Relaxed surfaces of Ga5Ta22C16TlSn (P3m1)

Miller indices refer to the conventional cell with roughly a = 3.1 Å, c = 70.1 Å. A slab's termination, or an adsorbate's site, needn't be the most stable one. Unless it was free, the lattice is the bulk crystal's, which may come from another functional.

A (0001) slab (16 C, 5 Ga, 1 Sn, 22 Ta and 1 Tl atoms), relaxed in r2SCAN with the first 39 atoms held:
45
Lattice="3.1334 0 0 -1.5667 2.7136 0 0 0 81.9429" pbc="T T F"
Ta 1.567 0.905 12.329
C 0 0 13.67
Ta 0 1.809 15.001
C 1.567 0.905 16.268
Ta 0 0 17.458
Ga 0 1.809 19.626
Ta 0 0 21.795
C 1.567 0.905 22.984
Ta 0 1.809 24.25
C 0 0 25.585
Ta 1.567 0.905 26.922
C 0 1.809 28.189
Ta 0 0 29.375
Ga 1.567 0.905 31.551
Ta 0 0 33.698
C 0 1.809 34.941
Ta 1.567 0.905 36.243
C 0 0 37.54
Ta 0 1.809 38.781
Ga 1.567 0.905 40.935
Ta 0 1.809 43.088
C 0 0 44.329
Ta 1.567 0.905 45.626
C 0 1.809 46.928
Ta 0 0 48.171
Ga 1.567 0.905 50.318
Ta 0 0 52.493
C 0 1.809 53.68
Ta 1.567 0.905 54.947
C 0 0 56.284
Ta 0 1.809 57.619
C 1.567 0.905 58.885
Ta 0 0 60.073
Ga 0 1.809 62.244
Ta 0 0 64.415
C 1.567 0.905 65.606
Ta 0 1.809 66.873
C 0 0 68.206
Ta 1.567 0.905 69.545
Sn 1.567 0.905 7.328
Ta 0 0 9.873
C 0 1.809 11.048
C 0 1.809 70.828
Ta 0 0 71.991
Tl 1.567 0.905 74.722

A (10-10) slab (64 C, 20 Ga, 4 Sn, 88 Ta and 4 Tl atoms), relaxed in r2SCAN with the first 113 atoms held:
180
Lattice="3.1334 0 0 0 70.075 0 0 0 30.2773" pbc="T T F"
Ta 1.567 2.154 11.973
C 1.567 5.993 11.973
C 1.567 12.745 11.973
Ta 1.567 16.685 11.973
Ta 1.567 25.939 11.973
C 1.567 29.883 11.973
C 1.567 40.209 11.973
Ta 1.567 44.141 11.973
Ta 1.567 53.39 11.973
C 1.567 57.33 11.973
C 1.567 64.082 11.973
Ta 1.567 67.922 11.973
Ga 0 0 12.877
Ta 0 4.692 12.877
Ga 0 9.384 12.877
Ta 0 14.012 12.877
C 0 17.951 12.877
C 0 24.672 12.877
Ta 0 28.611 12.877
Tl 0 33.559 12.877
Sn 0 36.591 12.877
Ta 0 41.47 12.877
C 0 45.409 12.877
C 0 52.125 12.877
Ta 0 56.063 12.877
Ga 0 60.692 12.877
Ta 0 65.383 12.877
C 1.567 3.395 13.782
Ta 1.567 7.237 13.782
Ta 1.567 11.559 13.782
C 1.567 15.35 13.782
Ta 1.567 19.139 13.782
Ta 1.567 23.481 13.782
C 1.567 27.271 13.782
Ta 1.567 31.054 13.782
Ta 1.567 39.028 13.782
C 1.567 42.81 13.782
Ta 1.567 46.599 13.782
Ta 1.567 50.936 13.782
C 1.567 54.726 13.782
Ta 1.567 58.516 13.782
Ta 1.567 62.839 13.782
C 1.567 66.681 13.782
Ta 0 2.154 14.686
C 0 5.993 14.686
C 0 12.745 14.686
Ta 0 16.685 14.686
Ga 0 21.31 14.686
Ta 0 25.939 14.686
C 0 29.883 14.686
C 0 40.209 14.686
Ta 0 44.141 14.686
Ga 0 48.766 14.686
Ta 0 53.39 14.686
C 0 57.33 14.686
C 0 64.082 14.686
Ta 0 67.922 14.686
Ga 1.567 0 15.591
Ta 1.567 4.692 15.591
Ga 1.567 9.384 15.591
Ta 1.567 14.012 15.591
C 1.567 17.951 15.591
C 1.567 24.672 15.591
Ta 1.567 28.611 15.591
Tl 1.567 33.559 15.591
Sn 1.567 36.591 15.591
Ta 1.567 41.47 15.591
C 1.567 45.409 15.591
C 1.567 52.125 15.591
Ta 1.567 56.063 15.591
Ga 1.567 60.692 15.591
Ta 1.567 65.383 15.591
C 0 3.395 16.495
Ta 0 7.237 16.495
Ta 0 11.559 16.495
C 0 15.35 16.495
Ta 0 19.139 16.495
Ta 0 23.481 16.495
C 0 27.271 16.495
Ta 0 31.054 16.495
Ta 0 39.028 16.495
C 0 42.81 16.495
Ta 0 46.599 16.495
Ta 0 50.936 16.495
C 0 54.726 16.495
Ta 0 58.516 16.495
Ta 0 62.839 16.495
C 0 66.681 16.495
Ta 1.567 2.154 17.4
C 1.567 5.993 17.4
C 1.567 12.745 17.4
Ta 1.567 16.685 17.4
Ga 1.567 21.31 17.4
Ta 1.567 25.939 17.4
C 1.567 29.883 17.4
C 1.567 40.209 17.4
Ta 1.567 44.141 17.4
Ga 1.567 48.766 17.4
Ta 1.567 53.39 17.4
C 1.567 57.33 17.4
C 1.567 64.082 17.4
Ta 1.567 67.922 17.4
Ga 0 0 18.305
Ta 0 4.692 18.305
Ta 0 14.012 18.305
C 0 17.951 18.305
C 0 24.672 18.305
Ta 0 28.611 18.305
Ta 0 41.47 18.305
C 0 45.409 18.305
C 0 52.125 18.305
Ta 0 56.063 18.305
Ta 0 65.383 18.305
Tl 0 33.424 7.085
Sn 0 36.884 7.086
Ga 0 9.373 7.657
Ga 0 60.702 7.657
Ta 1.567 39.036 8.532
Ta 1.567 7.244 8.625
Ta 1.567 11.502 8.614
Ta 1.567 31.058 8.579
Ta 1.567 58.573 8.614
Ta 1.567 62.832 8.625
C 0 5.916 9.203
C 0 12.83 9.182
C 0 29.776 9.164
C 0 40.307 9.174
C 0 57.245 9.182
C 0 64.16 9.203
Tl 1.567 33.641 9.992
Sn 1.567 36.586 9.98
Ta 1.567 4.738 10.279
Ga 1.567 9.375 10.28
Ta 1.567 14.02 10.28
Ta 1.567 28.596 10.287
Ta 1.567 41.485 10.283
Ta 1.567 56.055 10.28
Ga 1.567 60.7 10.28
Ta 1.567 65.337 10.279
C 0 3.277 11.012
C 0 15.446 10.982
C 0 27.178 10.989
C 0 42.902 10.986
C 0 54.629 10.982
C 0 66.799 11.012
Ta 0 7.22 11.116
Ta 0 11.55 11.105
Ta 0 31.076 11.054
Ta 0 38.996 11.08
Ta 0 58.525 11.106
Ta 0 62.855 11.116
Ta 1.567 19.145 19.169
Ta 1.567 23.475 19.17
Ta 1.567 46.604 19.169
Ta 1.567 50.931 19.169
C 1.567 3.498 19.348
C 1.567 15.255 19.296
C 1.567 27.365 19.296
C 1.567 42.715 19.293
C 1.567 54.821 19.296
C 1.567 66.578 19.348
Ta 0 2.167 19.905
Ta 0 67.908 19.905
Ta 0 16.68 20
Ga 0 21.31 20.011
Ta 0 25.943 20
Ta 0 44.141 20
Ga 0 48.767 20.014
Ta 0 53.395 20
Ga 1.567 0 20.836
C 1.567 17.877 21.095
C 1.567 24.744 21.095
C 1.567 45.334 21.096
C 1.567 52.199 21.096
Ta 0 19.201 21.675
Ta 0 23.419 21.673
Ta 0 46.659 21.675
Ta 0 50.876 21.676
Ga 1.567 21.31 22.673
Ga 1.567 48.767 22.676
